Relaxed crystal structures

Sb4Te3Se3 (Pmc21), relaxed in r2SCAN+rVV10:
{"group": "Pmc2_1", "cell": {"a": 4.124, "b": 11.975, "c": 12.763}, "sites": [["Sb", "2a", 0, 0.0631, 0], ["Sb", "2a", 0, 0.2836, 0.3317], ["Sb", "2b", 0.5, 0.2175, 0.6021], ["Sb", "2b", 0.5, 0.4184, 0.9425], ["Se", "2a", 0, 0.0713, 0.667], ["Se", "2a", 0, 0.3763, 0.5156], ["Se", "2b", 0.5, 0.1231, 0.4198], ["Te", "2a", 0, 0.2932, 0.8397], ["Te", "2b", 0.5, 0.189, 0.1041], ["Te", "2b", 0.5, 0.4441, 0.2563]]}

Sb4Te2SeS3 (Pmc21), relaxed in r2SCAN+rVV10:
{"group": "Pmc2_1", "cell": {"a": 4.013, "b": 11.576, "c": 11.862}, "sites": [["Sb", "2a", 0, 0.0963, 0], ["Sb", "2a", 0, 0.3066, 0.3165], ["Sb", "2b", 0.5, 0.1991, 0.6241], ["Sb", "2b", 0.5, 0.4121, 0.9329], ["Se", "2a", 0, 0.0416, 0.6831], ["Te", "2a", 0, 0.39, 0.5393], ["Te", "2b", 0.5, 0.1178, 0.4006], ["S", "2a", 0, 0.3032, 0.8453], ["S", "2b", 0.5, 0.2012, 0.0896], ["S", "2b", 0.5, 0.4545, 0.2629]]}
